Relaxed structures from a DFT study of interstitial H at the Frank partial of interstitial type in Si (Fd-3m)

They can include metastable forms and reference structures, such as a clean host or a free molecule. Learned potentials proposed many of the starting structures, and made any amorphous part.

The defect in the dipole's cell (HSi624, charge -3), relaxed in r2SCAN:
625
Lattice="20.0514 -20.3168 -0.0005 20.2121 20.3168 -0.0013 0 0 15.3992" pbc="T T T"
Si 25.353 -12.399 0.02
Si 18.63 -9.76 0.018
Si 14.134 -9.102 0.002
Si 20.88 -9.023 0.039
Si 14.143 -6.724 0.042
Si 25.599 6.749 0.038
Si 18.819 9.019 0.038
Si 25.613 9.146 -0.001
Si 21.072 9.76 0.016
Si 14.344 12.402 0.02
Si 25.369 -10.057 0.059
Si 27.656 -9.528 0.103
Si 27.654 -7.148 0.12
Si 20.904 -6.676 0.079
Si 29.919 -6.563 0.132
Si 23.18 -6.003 0.101
Si 16.373 -5.874 0.067
Si 23.215 -3.637 0.14
Si 16.387 -3.499 0.119
Si 11.808 -2.8 0.12
Si 18.662 -2.732 0.129
Si 27.945 2.589 0.127
Si 21.047 2.742 0.129
Si 23.326 3.508 0.118
Si 16.46 3.608 0.141
Si 23.358 5.889 0.065
Si 16.51 5.983 0.1
Si 9.78 6.56 0.132
Si 18.792 6.667 0.078
Si 12.046 7.143 0.12
Si 12.045 9.524 0.103
Si 14.331 10.058 0.059
Si 29.934 -4.17 0.178
Si 25.491 -2.949 0.168
Si 18.713 -0.363 0.194
Si 20.985 0.37 0.194
Si 14.173 2.901 0.169
Si 9.758 4.164 0.177
Si 25.458 -0.559 0.287
Si 14.181 0.483 0.283
Si 11.923 -0.288 0.425
Si 27.689 0.173 0.442
Si 8.305 -1.342 1.472
Si 31.335 1.383 1.457
Si 6.018 -1.142 1.597
Si 33.627 1.173 1.6
Si 19.734 -19.147 1.748
Si 35.823 -1.93 1.735
Si 33.711 -1.093 1.652
Si 5.953 1.12 1.654
Si 3.842 1.949 1.737
Si 37.797 1.985 1.729
Si 22.089 18.341 1.729
Si 19.94 19.156 1.747
Si 17.534 -15.988 1.834
Si 6.411 -4.779 1.839
Si 8.526 -3.637 1.843
Si 31.093 3.687 1.804
Si 33.236 4.816 1.822
Si 28.892 7.205 1.841
Si 22.148 15.997 1.833
Si 24.11 -16.067 1.868
Si 19.735 -15.205 1.853
Si 26.441 -13.257 1.944
Si 13.077 -13.168 1.869
Si 19.741 -12.873 1.897
Si 15.258 -12.209 1.895
Si 21.978 -12.151 1.919
Si 15.26 -9.849 1.93
Si 10.808 -9.55 1.892
Si 17.49 -9.009 1.949
Si 10.868 -7.18 1.893
Si 33.33 -4.727 1.895
Si 35.626 -4.235 1.866
Si 6.357 4.735 1.898
Si 26.788 5.979 1.933
Si 22.223 9.016 1.944
Si 28.91 9.575 1.887
Si 24.458 9.862 1.921
Si 17.72 12.155 1.917
Si 24.464 12.225 1.884
Si 19.959 12.877 1.895
Si 26.646 13.208 1.866
Si 13.257 13.262 1.944
Si 19.949 15.211 1.851
Si 28.743 -10.445 2.032
Si 22 -9.816 1.961
Si 24.277 -9.195 1.987
Si 31.005 -7.497 2.041
Si 24.299 -6.834 2.023
Si 17.511 -6.647 1.991
Si 26.581 -6.22 2.05
Si 12.978 -6.005 1.974
Si 19.772 -5.885 2.009
Si 12.977 -3.576 2.039
Si 24.486 2.718 2.045
Si 19.894 3.525 2.049
Si 26.759 3.519 1.985
Si 19.937 5.889 2.006
Si 13.116 6.21 2.048
Si 22.204 6.652 1.984
Si 15.399 6.829 2.022
Si 8.695 7.493 2.042
Si 15.423 9.192 1.985
Si 17.701 9.818 1.96
Si 10.959 10.441 2.032
Si 26.613 -3.819 2.086
Si 19.807 -3.521 2.052
Si 28.894 -3.18 2.147
Si 22.092 -2.802 2.069
Si 15.232 -2.721 2.053
Si 22.115 -0.425 2.13
Si 17.575 0.427 2.127
Si 17.605 2.802 2.069
Si 10.795 3.157 2.137
Si 13.075 3.804 2.084
Si 15.311 -0.329 2.181
Si 24.376 0.322 2.18
Si 28.789 -0.76 2.432
Si 10.883 0.721 2.427
Si 8.831 -0.069 3.334
Si 30.834 0.087 3.316
Si 5.042 -1.937 3.545
Si 34.629 1.957 3.539
Si 32.514 -1.576 3.572
Si 2.885 -1.167 3.645
Si 36.785 1.181 3.643
Si 7.154 1.593 3.573
Si 20.752 -18.347 3.677
Si 36.834 -1.135 3.658
Si 2.839 1.148 3.661
Si 34.459 4.251 3.734
Si 18.921 18.356 3.675
Si 20.816 -16.003 3.773
Si 23.037 -15.269 3.796
Si 16.428 -15.22 3.761
Si 23.072 -12.955 3.841
Si 16.418 -12.895 3.813
Si 18.633 -12.097 3.829
Si 11.946 -10.213 3.822
Si 9.72 -6.533 3.809
Si 5.206 -4.227 3.755
Si 9.751 -4.149 3.793
Si 32.245 -3.867 3.816
Si 7.444 3.878 3.82
Si 29.932 4.168 3.793
Si 29.983 6.562 3.796
Si 32.106 7.741 3.796
Si 25.618 9.136 3.843
Si 27.763 10.232 3.814
Si 21.076 12.102 3.823
Si 27.817 12.595 3.796
Si 23.294 12.903 3.806
Si 16.626 12.961 3.839
Si 23.249 15.228 3.763
Si 16.65 15.276 3.793
Si 18.869 16.01 3.771
Si 25.353 -12.4 3.871
Si 25.37 -10.057 3.909
Si 18.636 -9.755 3.87
Si 14.098 -9.14 3.857
Si 20.887 -9.014 3.89
Si 14.128 -6.749 3.899
Si 20.915 -6.663 3.931
Si 16.361 -5.885 3.92
Si 23.364 5.888 3.906
Si 16.51 5.984 3.95
Si 18.792 6.667 3.927
Si 25.612 6.736 3.86
Si 18.819 9.019 3.887
Si 21.072 9.76 3.865
Si 14.332 10.058 3.908
Si 14.345 12.402 3.869
Si 27.656 -9.529 3.954
Si 27.654 -7.149 3.971
Si 29.921 -6.569 3.985
Si 23.194 -5.982 3.951
Si 29.935 -4.178 4.032
Si 23.238 -3.607 3.992
Si 16.383 -3.507 3.972
Si 25.523 -2.903 4.02
Si 11.809 -2.795 3.974
Si 18.657 -2.736 3.981
Si 18.71 -0.364 4.046
Si 20.981 0.37 4.045
Si 21.046 2.741 3.978
Si 27.881 2.792 3.965
Si 14.174 2.903 4.019
Si 23.326 3.507 3.96
Si 16.461 3.609 3.991
Si 9.758 4.164 4.027
Si 9.781 6.56 3.982
Si 12.047 7.143 3.97
Si 12.046 9.524 3.953
Si 25.511 -0.485 4.134
Si 14.183 0.485 4.134
Si 11.926 -0.287 4.277
Si 27.772 0.278 4.281
Si 8.305 -1.34 5.323
Si 31.367 1.35 5.315
Si 6.017 -1.141 5.447
Si 33.657 1.157 5.443
Si 33.724 -1.107 5.499
Si 5.952 1.121 5.503
Si 19.735 -19.148 5.598
Si 35.834 -1.939 5.584
Si 3.841 1.949 5.587
Si 37.799 1.984 5.578
Si 22.088 18.34 5.579
Si 19.94 19.155 5.596
Si 24.109 -16.067 5.718
Si 17.533 -15.989 5.68
Si 19.734 -15.205 5.701
Si 13.057 -13.193 5.718
Si 19.745 -12.872 5.748
Si 15.242 -12.218 5.738
Si 10.794 -9.557 5.744
Si 10.875 -7.189 5.74
Si 6.415 -4.779 5.689
Si 33.332 -4.728 5.744
Si 35.629 -4.242 5.716
Si 8.527 -3.634 5.695
Si 31.164 3.648 5.688
Si 6.356 4.735 5.748
Si 33.276 4.794 5.686
Si 28.828 7.204 5.732
Si 28.902 9.573 5.743
Si 24.467 12.22 5.732
Si 19.96 12.876 5.745
Si 26.647 13.208 5.716
Si 19.95 15.21 5.7
Si 22.148 15.996 5.682
Si 26.442 -13.257 5.794
Si 21.981 -12.149 5.77
Si 15.253 -9.858 5.777
Si 22.003 -9.814 5.811
Si 24.281 -9.19 5.836
Si 17.485 -9.012 5.797
Si 17.509 -6.649 5.839
Si 12.972 -6.001 5.825
Si 26.732 6.008 5.815
Si 22.208 6.651 5.829
Si 22.225 9.015 5.791
Si 15.424 9.192 5.835
Si 17.702 9.818 5.81
Si 24.459 9.857 5.766
Si 17.721 12.154 5.767
Si 13.258 13.261 5.794
Si 28.743 -10.445 5.882
Si 31.006 -7.5 5.894
Si 24.305 -6.827 5.873
Si 26.586 -6.211 5.899
Si 19.772 -5.884 5.858
Si 26.622 -3.805 5.935
Si 12.98 -3.574 5.888
Si 19.809 -3.521 5.901
Si 22.095 -2.798 5.92
Si 15.231 -2.718 5.902
Si 24.466 2.724 5.901
Si 17.607 2.803 5.918
Si 19.894 3.526 5.898
Si 26.719 3.576 5.883
Si 13.076 3.805 5.935
Si 19.939 5.889 5.853
Si 13.118 6.21 5.898
Si 15.4 6.829 5.872
Si 8.696 7.493 5.892
Si 10.96 10.44 5.883
Si 28.901 -3.161 5.99
Si 22.12 -0.423 5.977
Si 15.313 -0.328 6.032
Si 24.383 0.333 6.03
Si 17.574 0.429 5.977
Si 10.796 3.158 5.987
Si 28.808 -0.727 6.279
Si 10.884 0.723 6.277
Si 8.831 -0.066 7.183
Si 30.854 0.08 7.184
Si 5.04 -1.937 7.394
Si 32.531 -1.58 7.425
Si 7.154 1.594 7.423
Si 34.634 1.947 7.394
Si 20.751 -18.347 7.528
Si 2.884 -1.167 7.495
Si 36.836 -1.14 7.51
Si 2.838 1.148 7.512
Si 36.79 1.176 7.493
Si 18.924 18.354 7.526
Si 20.813 -16.003 7.623
Si 23.034 -15.268 7.645
Si 16.442 -15.222 7.615
Si 9.717 -6.533 7.649
Si 5.206 -4.227 7.603
Si 9.76 -4.152 7.638
Si 29.94 4.163 7.636
Si 34.483 4.239 7.602
Si 29.978 6.55 7.646
Si 32.094 7.736 7.643
Si 27.82 12.593 7.643
Si 23.249 15.225 7.612
Si 16.651 15.274 7.644
Si 18.87 16.009 7.621
Si 23.075 -12.954 7.69
Si 16.411 -12.897 7.657
Si 25.356 -12.398 7.72
Si 18.629 -12.098 7.675
Si 11.944 -10.219 7.665
Si 18.635 -9.756 7.717
Si 14.094 -9.142 7.702
Si 20.887 -9.014 7.739
Si 14.129 -6.751 7.742
Si 32.25 -3.869 7.667
Si 7.443 3.879 7.669
Si 25.576 6.754 7.737
Si 18.821 9.019 7.737
Si 25.609 9.145 7.699
Si 21.075 9.758 7.715
Si 27.749 10.234 7.663
Si 21.077 12.101 7.673
Si 14.345 12.402 7.72
Si 23.296 12.899 7.654
Si 16.627 12.959 7.69
Si 25.372 -10.055 7.758
Si 27.658 -9.526 7.803
Si 27.656 -7.145 7.82
Si 20.915 -6.663 7.779
Si 29.922 -6.562 7.832
Si 23.195 -5.979 7.8
Si 16.36 -5.886 7.767
Si 23.24 -3.605 7.841
Si 16.384 -3.507 7.818
Si 11.808 -2.791 7.819
Si 18.657 -2.735 7.829
Si 21.041 2.74 7.828
Si 27.885 2.801 7.819
Si 23.314 3.511 7.817
Si 16.463 3.611 7.84
Si 23.344 5.889 7.764
Si 16.514 5.985 7.799
Si 9.781 6.559 7.832
Si 18.797 6.668 7.778
Si 12.047 7.142 7.82
Si 12.047 9.523 7.804
Si 14.332 10.058 7.758
Si 29.938 -4.166 7.879
Si 25.526 -2.899 7.869
Si 18.712 -0.365 7.893
Si 20.983 0.37 7.893
Si 14.177 2.905 7.869
Si 9.758 4.165 7.877
Si 25.513 -0.48 7.983
Si 14.184 0.489 7.983
Si 11.929 -0.284 8.125
Si 27.77 0.289 8.127
Si 8.306 -1.34 9.169
Si 31.372 1.352 9.176
Si 6.018 -1.141 9.296
Si 33.661 1.156 9.301
Si 19.734 -19.148 9.449
Si 35.836 -1.94 9.437
Si 33.726 -1.107 9.359
Si 5.952 1.121 9.353
Si 3.84 1.949 9.437
Si 37.797 1.983 9.431
Si 22.088 18.34 9.429
Si 19.939 19.155 9.448
Si 17.534 -15.99 9.538
Si 6.415 -4.779 9.535
Si 8.527 -3.634 9.535
Si 31.163 3.651 9.538
Si 33.277 4.795 9.538
Si 22.148 15.995 9.531
Si 24.109 -16.067 9.567
Si 19.735 -15.205 9.554
Si 26.441 -13.257 9.644
Si 13.058 -13.193 9.561
Si 19.745 -12.872 9.593
Si 15.243 -12.218 9.584
Si 21.982 -12.149 9.617
Si 15.253 -9.858 9.621
Si 10.794 -9.557 9.584
Si 17.485 -9.012 9.644
Si 10.873 -7.188 9.579
Si 33.333 -4.728 9.597
Si 35.63 -4.243 9.567
Si 6.356 4.735 9.597
Si 28.829 7.205 9.579
Si 22.224 9.015 9.646
Si 28.902 9.574 9.581
Si 24.458 9.86 9.624
Si 17.721 12.154 9.618
Si 24.466 12.223 9.584
Si 19.96 12.876 9.594
Si 26.646 13.209 9.56
Si 13.258 13.261 9.644
Si 19.95 15.209 9.551
Si 28.743 -10.445 9.731
Si 22.004 -9.813 9.659
Si 24.281 -9.189 9.685
Si 31.006 -7.497 9.741
Si 24.305 -6.827 9.721
Si 17.509 -6.649 9.686
Si 26.587 -6.21 9.748
Si 12.973 -6.002 9.666
Si 19.772 -5.884 9.707
Si 12.98 -3.575 9.731
Si 19.809 -3.52 9.749
Si 15.231 -2.719 9.749
Si 24.467 2.727 9.749
Si 26.719 3.584 9.734
Si 19.939 5.889 9.708
Si 26.728 6.013 9.668
Si 13.118 6.21 9.748
Si 22.205 6.651 9.692
Si 15.401 6.829 9.721
Si 8.695 7.493 9.741
Si 15.424 9.193 9.685
Si 17.702 9.817 9.66
Si 10.96 10.441 9.731
Si 26.623 -3.804 9.784
Si 28.902 -3.156 9.838
Si 22.095 -2.797 9.768
Si 22.121 -0.422 9.825
Si 17.575 0.428 9.825
Si 17.607 2.803 9.769
Si 10.796 3.158 9.836
Si 19.894 3.526 9.751
Si 13.076 3.805 9.784
Si 15.314 -0.328 9.878
Si 24.384 0.334 9.881
Si 28.806 -0.72 10.129
Si 10.884 0.723 10.124
Si 8.832 -0.069 11.032
Si 30.845 0.088 11.045
Si 5.041 -1.937 11.243
Si 32.521 -1.577 11.277
Si 2.885 -1.168 11.344
Si 36.785 1.18 11.347
Si 7.155 1.592 11.272
Si 34.629 1.956 11.253
Si 20.751 -18.347 11.379
Si 36.835 -1.136 11.363
Si 2.838 1.147 11.362
Si 18.922 18.355 11.378
Si 20.816 -16.003 11.474
Si 23.036 -15.268 11.496
Si 16.43 -15.221 11.469
Si 23.072 -12.955 11.54
Si 16.42 -12.895 11.5
Si 18.634 -12.097 11.52
Si 11.945 -10.213 11.508
Si 14.098 -9.141 11.548
Si 9.72 -6.531 11.491
Si 5.206 -4.227 11.45
Si 9.751 -4.148 11.483
Si 32.247 -3.867 11.518
Si 7.443 3.878 11.518
Si 29.936 4.171 11.482
Si 34.463 4.248 11.469
Si 29.982 6.565 11.496
Si 32.106 7.741 11.489
Si 27.76 10.236 11.509
Si 21.076 12.103 11.524
Si 27.817 12.598 11.488
Si 23.294 12.903 11.503
Si 16.627 12.96 11.54
Si 23.249 15.228 11.462
Si 16.65 15.276 11.496
Si 18.869 16.01 11.471
Si 25.353 -12.399 11.569
Si 25.37 -10.057 11.608
Si 18.637 -9.755 11.564
Si 20.888 -9.014 11.587
Si 14.128 -6.75 11.585
Si 20.915 -6.663 11.627
Si 23.195 -5.981 11.649
Si 16.361 -5.886 11.614
Si 23.362 5.889 11.622
Si 16.51 5.984 11.65
Si 18.792 6.667 11.628
Si 25.604 6.746 11.612
Si 18.819 9.019 11.588
Si 25.615 9.142 11.554
Si 21.072 9.76 11.566
Si 14.332 10.058 11.608
Si 14.345 12.402 11.57
Si 27.657 -9.528 11.652
Si 27.654 -7.148 11.668
Si 29.92 -6.564 11.68
Si 29.935 -4.17 11.726
Si 23.239 -3.607 11.69
Si 16.382 -3.508 11.666
Si 25.525 -2.902 11.718
Si 11.808 -2.795 11.664
Si 18.657 -2.737 11.677
Si 18.711 -0.365 11.742
Si 20.983 0.369 11.743
Si 21.047 2.741 11.68
Si 27.878 2.802 11.673
Si 14.174 2.902 11.718
Si 23.327 3.507 11.676
Si 16.461 3.609 11.69
Si 9.758 4.164 11.726
Si 9.781 6.56 11.682
Si 12.047 7.143 11.67
Si 12.046 9.524 11.653
Si 25.51 -0.484 11.833
Si 14.183 0.485 11.831
Si 11.925 -0.287 11.973
Si 27.766 0.287 11.98
Si 8.305 -1.342 13.02
Si 31.344 1.38 13.038
Si 6.017 -1.142 13.146
Si 33.714 -1.096 13.21
Si 5.953 1.12 13.203
Si 33.635 1.169 13.151
Si 19.733 -19.147 13.299
Si 35.826 -1.932 13.287
Si 3.842 1.949 13.287
Si 37.796 1.985 13.283
Si 22.089 18.341 13.279
Si 19.94 19.156 13.298
Si 24.11 -16.067 13.417
Si 17.534 -15.988 13.387
Si 19.735 -15.205 13.403
Si 13.082 -13.168 13.408
Si 19.741 -12.872 13.445
Si 15.262 -12.209 13.426
Si 10.806 -9.549 13.434
Si 10.867 -7.179 13.427
Si 6.411 -4.779 13.386
Si 33.331 -4.727 13.447
Si 35.627 -4.237 13.416
Si 8.526 -3.637 13.387
Si 31.114 3.686 13.419
Si 6.357 4.735 13.447
Si 33.246 4.816 13.403
Si 28.905 9.579 13.434
Si 24.463 12.226 13.433
Si 19.959 12.877 13.445
Si 26.647 13.209 13.411
Si 19.95 15.211 13.401
Si 22.148 15.997 13.381
Si 26.441 -13.257 13.494
Si 21.978 -12.151 13.468
Si 15.262 -9.849 13.468
Si 22 -9.816 13.51
Si 24.278 -9.193 13.534
Si 17.491 -9.009 13.492
Si 17.511 -6.647 13.535
Si 12.977 -6.005 13.516
Si 26.777 5.98 13.543
Si 22.204 6.653 13.537
Si 28.88 7.212 13.46
Si 22.223 9.017 13.494
Si 15.423 9.192 13.535
Si 17.701 9.818 13.51
Si 24.457 9.864 13.471
Si 17.72 12.155 13.468
Si 13.257 13.262 13.494
Si 28.742 -10.445 13.581
Si 31.004 -7.496 13.591
Si 24.301 -6.832 13.571
Si 26.583 -6.216 13.596
Si 19.772 -5.885 13.555
Si 26.618 -3.814 13.632
Si 12.976 -3.575 13.58
Si 19.806 -3.522 13.597
Si 22.091 -2.804 13.617
Si 15.232 -2.721 13.599
Si 24.483 2.714 13.606
Si 17.606 2.802 13.618
Si 19.894 3.525 13.6
Si 26.747 3.528 13.631
Si 13.075 3.804 13.634
Si 19.937 5.889 13.557
Si 13.117 6.21 13.598
Si 15.399 6.829 13.571
Si 8.695 7.494 13.591
Si 10.959 10.442 13.581
Si 28.899 -3.165 13.683
Si 22.117 -0.428 13.674
Si 15.312 -0.329 13.728
Si 24.378 0.318 13.735
Si 17.575 0.427 13.675
Si 10.795 3.157 13.686
Si 28.787 -0.741 13.984
Si 10.883 0.721 13.974
Si 8.831 -0.071 14.882
Si 30.825 0.088 14.888
Si 5.042 -1.937 15.094
Si 32.507 -1.574 15.125
Si 7.155 1.592 15.122
Si 34.621 1.956 15.098
Si 20.753 -18.347 15.227
Si 2.886 -1.167 15.194
Si 36.833 -1.135 15.211
Si 2.84 1.148 15.211
Si 36.779 1.181 15.195
Si 18.92 18.356 15.227
Si 20.816 -16.003 15.323
Si 23.036 -15.268 15.345
Si 16.43 -15.22 15.316
Si 9.723 -6.537 15.35
Si 5.206 -4.228 15.303
Si 9.748 -4.15 15.338
Si 34.465 4.249 15.305
Si 29.846 4.278 15.327
H 28.455 4.96 15.27
Si 30.178 6.662 15.333
Si 32.202 7.86 15.339
Si 27.814 12.599 15.343
Si 23.248 15.228 15.313
Si 16.648 15.279 15.345
Si 18.868 16.011 15.321
Si 23.071 -12.954 15.39
Si 16.41 -12.895 15.357
Si 18.626 -12.101 15.375
Si 11.99 -10.132 15.363
Si 32.245 -3.866 15.367
Si 7.444 3.877 15.369
Si 27.762 10.234 15.363
Si 21.075 12.103 15.373
Si 23.294 12.904 15.355
Si 16.625 12.962 15.39
